Relaxed crystal structures

Cu2PS4 (I-42m), relaxed in r2SCAN:
{"group": "I-42m", "cell": {"a": 5.531, "c": 8.917}, "sites": [["Cu", "4d", 0, 0.5, 0.25], ["P", "2a", 0, 0, 0], ["S", "8i", 0.2238, 0.2238, 0.1214]]}

Cu2PS4 (I-4), relaxed in r2SCAN:
{"group": "I-4", "cell": {"a": 5.03, "c": 10.227}, "sites": [["P", "2a", 0, 0, 0], ["Cu", "2b", 0, 0, 0.5], ["Cu", "2c", 0, 0.5, 0.25], ["S", "8g", 0.2412, 0.2201, 0.1224]]}

CuPtAsS2 (Cmc21), relaxed in r2SCAN:
{"group": "Cmc2_1", "cell": {"a": 3.767, "b": 15.825, "c": 5.871}, "sites": [["Cu", "4a", 0, 0.0515, 0], ["Pt", "4a", 0, 0.3236, -0.013], ["As", "4a", 0, 0.2672, 0.5964], ["S", "4a", 0, 0.0822, 0.3752], ["S", "4a", 0, 0.383, 0.3662]]}

Cu2CdSnS4 (I-42m), relaxed in r2SCAN:
{"group": "I-42m", "cell": {"a": 5.582, "c": 10.882}, "sites": [["Cu", "4d", 0, 0.5, 0.25], ["Cd", "2a", 0, 0, 0], ["Sn", "2b", 0, 0, 0.5], ["S", "8i", 0.2416, 0.2416, 0.3603]]}
